Relaxed structures: Fm-3m NaI(110) on P63mc ZnS(10-10) [4H polytype]

5 cells of NaI(110) on 3 of ZnS(10-10), with [1-11] along [1-210]; the film is strained by +3.0% and −4.6% in the plane and +0.6% along its normal. The learned potential PET-MAD placed the film on the substrate, for up to three pairs of terminations. DFT then relaxed up to 6 Å on each side of the interface, with the rest of the substrate held and the rest of the film rigid, and the same atoms of each slab alone.

The interface (40 I, 40 Na, 72 S and 72 Zn atoms), relaxed in r2SCAN+rVV10:
224
Lattice="-11.3877 0 0 -3.7959 -12.425 0 0 0 50.4" pbc="T T F"
S -11.393 -11.805 6.614
S -7.597 -11.805 6.614
S -3.801 -11.805 6.614
Zn -11.388 -9.761 7.294
Zn -7.592 -9.761 7.294
Zn -3.796 -9.761 7.294
S -9.491 -2.471 7.746
S -5.695 -2.471 7.746
S -1.899 -2.471 7.746
Zn -9.495 -0.192 7.675
Zn -5.699 -0.192 7.675
Zn -1.903 -0.192 7.675
S -13.288 -8.589 7.84
S -9.492 -8.589 7.84
S -5.696 -8.589 7.84
Zn -13.291 -6.417 8.419
Zn -9.495 -6.417 8.419
Zn -5.699 -6.417 8.419
Zn -11.389 -2.882 8.889
Zn -7.593 -2.882 8.889
Zn -3.797 -2.882 8.889
S -11.392 -5.396 8.997
S -7.596 -5.396 8.997
S -3.8 -5.396 8.997
S -13.287 -11.731 9.992
S -9.491 -11.731 9.992
S -5.695 -11.731 9.992
Zn -13.287 -9.446 10.125
Zn -9.491 -9.446 10.125
Zn -5.695 -9.446 10.125
S -11.389 -8.556 11.135
S -7.593 -8.556 11.135
S -3.797 -8.556 11.135
Zn -11.389 -0.015 11.143
Zn -7.593 -0.015 11.143
Zn -3.797 -0.015 11.143
Zn -11.388 -6.229 11.207
Zn -7.592 -6.229 11.207
Zn -3.796 -6.229 11.207
S -11.388 -2.344 11.168
S -7.592 -2.344 11.168
S -3.796 -2.344 11.168
S -9.49 -5.436 12.248
S -5.694 -5.436 12.248
S -1.898 -5.436 12.248
Zn -9.49 -3.106 12.248
Zn -5.694 -3.106 12.248
Zn -1.898 -3.106 12.248
S -11.388 -11.649 13.344
S -7.592 -11.649 13.344
S -3.796 -11.649 13.344
Zn -11.388 -9.318 13.344
Zn -7.592 -9.318 13.344
Zn -3.796 -9.318 13.344
S -13.286 -8.539 14.44
S -9.49 -8.539 14.44
S -5.694 -8.539 14.44
Zn -9.49 -6.216 14.44
Zn -5.694 -6.216 14.44
Zn -1.898 -6.216 14.44
S -9.49 -2.327 14.44
S -5.694 -2.327 14.44
S -1.898 -2.327 14.44
Zn -9.49 -0.003 14.44
Zn -5.694 -0.003 14.44
Zn -1.898 -0.003 14.44
S -11.388 -5.436 15.536
S -7.592 -5.436 15.536
S -3.796 -5.436 15.536
Zn -11.388 -3.106 15.536
Zn -7.592 -3.106 15.536
Zn -3.796 -3.106 15.536
S -13.286 -11.649 16.631
S -9.49 -11.649 16.631
S -5.694 -11.649 16.631
Zn -13.286 -9.318 16.631
Zn -9.49 -9.318 16.631
Zn -5.694 -9.318 16.631
S -11.388 -8.539 17.727
S -7.592 -8.539 17.727
S -3.796 -8.539 17.727
Zn -11.388 -6.216 17.727
Zn -7.592 -6.216 17.727
Zn -3.796 -6.216 17.727
S -11.388 -2.327 17.727
S -7.592 -2.327 17.727
S -3.796 -2.327 17.727
Zn -7.592 -0.003 17.727
Zn -3.796 -0.003 17.727
Zn 0 -0.003 17.727
S -9.49 -5.436 18.823
S -5.694 -5.436 18.823
S -1.898 -5.436 18.823
Zn -9.49 -3.106 18.823
Zn -5.694 -3.106 18.823
Zn -1.898 -3.106 18.823
S -11.388 -11.649 19.919
S -7.592 -11.649 19.919
S -3.796 -11.649 19.919
Zn -11.388 -9.318 19.919
Zn -7.592 -9.318 19.919
Zn -3.796 -9.318 19.919
Zn -13.266 -12.405 21.034
Zn -5.691 -12.415 20.98
S -13.283 -8.59 21.037
S -5.696 -8.553 21.005
S -9.492 -8.546 20.995
Zn -13.274 -6.28 20.981
Zn -9.488 -6.229 21.014
Zn -5.706 -6.23 21.009
S -9.52 -2.317 21.031
S -5.73 -2.345 21.034
S -1.884 -2.316 21.015
Zn -5.708 -0.023 20.97
S -3.77 -5.47 22.048
Zn -3.785 -3.179 22.009
S -11.406 -5.484 22.098
S -7.598 -5.463 22.112
Zn -11.404 -3.194 22.101
Zn -7.653 -3.15 22.114
S -9.519 -11.613 23.141
S -5.63 -11.622 23.218
Zn -9.517 -9.181 23.241
S -13.213 -11.631 23.276
Zn -13.296 -9.203 23.333
Zn -5.638 -9.169 23.262
Zn -11.318 -0.256 23.811
Zn -3.803 -0.122 23.79
Zn -3.75 -6.291 24.238
S -3.801 -2.33 24.219
Zn -7.559 -6.402 24.298
Zn -11.437 -6.329 24.287
S -7.58 -8.7 24.367
S -11.384 -8.616 24.44
S -3.795 -8.571 24.421
S -11.372 -2.432 24.355
S -7.722 -2.339 24.387
Zn -7.511 -0.005 24.359
Zn -5.747 -3.353 24.758
S -5.663 -5.463 25.27
Zn -9.531 -3.531 25.331
S -9.49 -5.766 25.39
Zn -1.947 -3.166 25.396
S -1.914 -5.432 25.492
Na -9.033 -8.436 26.729
I -10.543 -11.649 26.812
Na -4.001 -6.123 27.371
I -2.277 -1.451 27.516
Na -11.877 -6.265 27.762
Na -4.528 -11.106 28.013
I -13.892 -8.866 28.015
I -10.067 -3.511 28.04
I -6.656 -7.151 28.292
Na -8.112 -1.316 28.398
I -10.237 -7.759 29.973
Na -8.214 -5.319 30.108
I -2.562 -5.212 30.057
I -6.259 -2.863 30.142
Na -4.338 -0.529 30.134
Na -12.181 -10.073 30.243
Na -12.151 -2.644 30.175
I -6.405 -10.505 30.32
Na -4.516 -7.918 30.334
I -10.201 -0.135 30.264
I -10.178 -11.506 32.311
Na -8.308 -8.994 32.33
Na -12.066 -6.499 32.342
Na -4.454 -4.114 32.428
I -10.16 -4.035 32.375
Na -8.23 -1.589 32.431
I -6.391 -6.544 32.52
I -2.575 -1.627 32.507
Na -4.494 -11.501 32.554
I -13.967 -8.972 32.554
Na -12.067 -10.264 34.729
I -6.373 -10.264 34.729
I -10.169 -7.779 34.729
Na -4.475 -7.779 34.729
Na -8.271 -5.294 34.729
I -2.577 -5.294 34.729
Na -12.067 -2.809 34.729
I -6.373 -2.809 34.729
I -10.169 -0.324 34.729
Na -4.475 -0.324 34.729
I -10.169 -11.507 36.998
Na -4.475 -11.507 36.998
I -13.965 -9.022 36.998
Na -8.271 -9.022 36.998
Na -12.067 -6.537 36.998
I -6.373 -6.537 36.998
I -10.169 -4.052 36.998
Na -4.475 -4.052 36.998
Na -8.271 -1.567 36.998
I -2.577 -1.567 36.998
Na -12.067 -10.264 39.267
I -6.373 -10.264 39.267
I -10.169 -7.779 39.267
Na -4.475 -7.779 39.267
Na -8.271 -5.294 39.267
I -2.577 -5.294 39.267
Na -12.067 -2.809 39.267
I -6.373 -2.809 39.267
I -10.169 -0.324 39.267
Na -4.475 -0.324 39.267
I -10.168 -11.5 41.486
I -13.964 -9.015 41.486
I -6.372 -6.53 41.486
I -10.168 -4.045 41.486
I -2.576 -1.56 41.486
Na -4.468 -11.503 41.633
Na -8.264 -9.018 41.633
Na -12.06 -6.533 41.633
Na -4.468 -4.048 41.633
Na -8.264 -1.563 41.633
Na -12.069 -10.255 43.555
Na -4.478 -7.77 43.555
Na -8.274 -5.285 43.555
Na -12.069 -2.8 43.555
Na -4.478 -0.315 43.555
I -6.369 -10.261 43.847
I -10.165 -7.776 43.847
I -2.573 -5.291 43.847
I -6.369 -2.806 43.847
I -10.165 -0.321 43.847

The strained slab of Fm-3m NaI(110) alone (40 I and 40 Na atoms), relaxed in r2SCAN+rVV10:
80
Lattice="-11.3877 0 0 -3.7959 -12.425 0 0 0 30.24" pbc="T T F"
I -10.162 -11.5 7.141
I -13.959 -9.014 7.143
I -6.368 -6.533 7.144
I -10.161 -4.045 7.141
I -2.572 -1.562 7.142
Na -4.475 -11.497 7.454
Na -8.27 -9.014 7.455
Na -12.061 -6.523 7.454
Na -4.476 -4.048 7.451
Na -8.267 -1.554 7.453
Na -12.061 -10.257 9.335
Na -4.465 -7.775 9.341
Na -8.264 -5.286 9.342
Na -12.059 -2.803 9.336
Na -4.465 -0.32 9.34
I -6.369 -10.258 9.531
I -10.164 -7.771 9.529
I -2.572 -5.286 9.529
I -6.368 -2.8 9.528
I -10.164 -0.316 9.527
I -10.164 -11.504 11.712
I -13.959 -9.02 11.712
I -6.366 -6.534 11.712
I -10.162 -4.05 11.71
I -2.571 -1.565 11.713
Na -4.472 -11.504 11.775
Na -8.268 -9.02 11.777
Na -12.063 -6.535 11.777
Na -4.471 -4.051 11.777
Na -8.268 -1.564 11.776
Na -12.061 -10.265 13.98
I -6.367 -10.265 13.98
I -10.163 -7.78 13.98
Na -4.47 -7.78 13.98
Na -8.265 -5.295 13.98
I -2.572 -5.295 13.98
Na -12.061 -2.81 13.98
I -6.367 -2.81 13.98
I -10.163 -0.325 13.98
Na -4.47 -0.325 13.98
I -10.163 -11.508 16.249
Na -4.47 -11.508 16.249
I -13.959 -9.023 16.249
Na -8.265 -9.023 16.249
Na -12.061 -6.538 16.249
I -6.367 -6.538 16.249
I -10.163 -4.053 16.249
Na -4.47 -4.053 16.249
Na -8.265 -1.568 16.249
I -2.572 -1.568 16.249
Na -12.061 -10.265 18.519
I -6.367 -10.265 18.519
I -10.163 -7.78 18.519
Na -4.47 -7.78 18.519
Na -8.265 -5.295 18.519
I -2.572 -5.295 18.519
Na -12.061 -2.81 18.519
I -6.367 -2.81 18.519
I -10.163 -0.325 18.519
Na -4.47 -0.325 18.519
I -10.162 -11.501 20.737
I -13.958 -9.016 20.737
I -6.366 -6.531 20.737
I -10.162 -4.046 20.737
I -2.571 -1.561 20.737
Na -4.462 -11.504 20.885
Na -8.258 -9.019 20.885
Na -12.054 -6.534 20.885
Na -4.462 -4.049 20.885
Na -8.258 -1.564 20.885
Na -12.064 -10.256 22.807
Na -4.472 -7.771 22.807
Na -8.268 -5.286 22.807
Na -12.064 -2.801 22.807
Na -4.472 -0.316 22.807
I -6.363 -10.262 23.099
I -10.159 -7.777 23.099
I -2.567 -5.292 23.099
I -6.363 -2.807 23.099
I -10.159 -0.322 23.099
